Relaxed structures: CsCo2P2

Films of CsCo2P2 were cut with (100) or (101) faces. Each has the bulk's composition, and bare surfaces. The in-plane lattice was held at the bulk's, and all atoms relaxed.

CsCo2P2 (I4/mmm), relaxed in PBEsol:
{"group": "I4/mmm", "cell": {"a": 3.642, "c": 14.28}, "sites": [["Co", "4d", 0, 0.5, 0.25], ["Cs", "2a", 0, 0, 0], ["P", "4e", 0, 0, 0.3334]]}

The (100) surface of CsCo2P2 (I4/mmm), 12.7 Å film, spin-polarized, relaxed in PBEsol:
35
Lattice="14.2801 0 0 0 3.6422 0 0 0 23.9265" pbc="T T F"
Cs 7.14 1.821 6.228
P 2.734 1.821 6.346
P 11.546 1.821 6.346
Co 3.711 0 6.637
Co 10.57 0 6.637
Cs 0 0 7.737
P 4.862 0 8.405
P 9.418 0 8.405
Co 3.665 1.821 8.357
Co 10.615 1.821 8.357
Co 3.561 0 10.149
Co 10.719 0 10.149
P 2.385 1.821 10.1
P 11.896 1.821 10.1
Cs 7.14 1.821 10.181
Cs 0 0 11.963
P 4.726 0 11.963
P 9.554 0 11.963
Co 3.534 1.821 11.963
Co 10.746 1.821 11.963
Cs 7.14 1.821 13.746
Co 3.561 0 13.778
Co 10.719 0 13.778
P 2.385 1.821 13.826
P 11.896 1.821 13.826
P 4.862 0 15.521
P 9.418 0 15.521
Co 3.665 1.821 15.569
Co 10.615 1.821 15.569
Cs 0 0 16.189
Co 3.711 0 17.29
Co 10.57 0 17.29
P 2.734 1.821 17.581
P 11.546 1.821 17.581
Cs 7.14 1.821 17.698

The (100) surface of CsCo2P2 (I4/mmm), 12.7 Å film, spin-polarized, relaxed in r2SCAN (doubtful):
35
Lattice="14.5808 0 0 0 3.6741 0 0 0 23.9265" pbc="T T F"
Cs 7.29 1.837 6.168
P 2.796 1.837 6.318
P 11.784 1.837 6.318
Co 3.785 0 6.625
Co 10.796 0 6.625
Cs 0 0 7.68
Co 3.752 1.837 8.339
Co 10.829 1.837 8.339
P 4.936 0 8.396
P 9.645 0 8.396
Co 3.638 0 10.143
Co 10.943 0 10.143
P 2.475 1.837 10.085
P 12.106 1.837 10.085
Cs 7.29 1.837 10.163
Cs 0 0 11.963
P 4.794 0 11.963
P 9.787 0 11.963
Co 3.611 1.837 11.963
Co 10.97 1.837 11.963
Co 3.638 0 13.783
Co 10.943 0 13.783
P 2.475 1.837 13.841
Cs 7.29 1.837 13.764
P 12.106 1.837 13.841
P 4.936 0 15.531
P 9.645 0 15.531
Co 3.752 1.837 15.588
Co 10.829 1.837 15.588
Cs 0 0 16.247
Co 3.785 0 17.302
Co 10.796 0 17.302
P 2.796 1.837 17.609
P 11.784 1.837 17.609
Cs 7.29 1.837 17.759

The (101) surface of CsCo2P2 (I4/mmm), 14.1 Å film, spin-polarized, relaxed in PBEsol:
20
Lattice="3.6422 0 0 -1.8211 7.3686 0 0 0 25.9408" pbc="T T F"
P 1.821 2.091 6.457
Co 0 3.003 6.944
Cs 1.821 6.579 7.243
Co 1.821 2.605 8.613
P 0 3.759 8.915
P 1.821 0.969 10.012
Co 0 2.108 10.34
Cs 1.821 5.605 11.173
Co 1.821 1.661 12.089
P 0 2.807 12.387
P 1.821 0.061 13.553
Co 0 1.207 13.852
Cs 1.821 4.632 14.767
Co 1.821 0.76 15.601
P 0 1.899 15.929
P 0 6.478 17.026
Co 0 0.263 17.328
Cs 1.821 3.657 18.698
Co 0 7.234 18.997
P 0 0.777 19.484

The (101) surface of CsCo2P2 (I4/mmm), 14.1 Å film, spin-polarized, relaxed in r2SCAN:
20
Lattice="3.6741 0 0 -1.837 7.5183 0 0 0 25.9408" pbc="T T F"
P 1.837 2.078 6.412
Co 0 3.011 6.912
Cs 1.837 6.666 7.15
Co 1.837 2.632 8.577
P 0 3.772 8.885
P 1.837 1.009 9.993
Co 0 2.131 10.323
Cs 1.837 5.714 11.147
Co 1.837 1.687 12.085
P 0 2.825 12.373
P 1.837 0.101 13.568
Co 0 1.239 13.856
Cs 1.837 4.73 14.794
Co 1.837 0.795 15.617
P 0 1.917 15.948
P 0 6.673 17.056
Co 0 0.294 17.363
Cs 1.837 3.778 18.791
Co 0 7.434 19.029
P 0 0.849 19.529
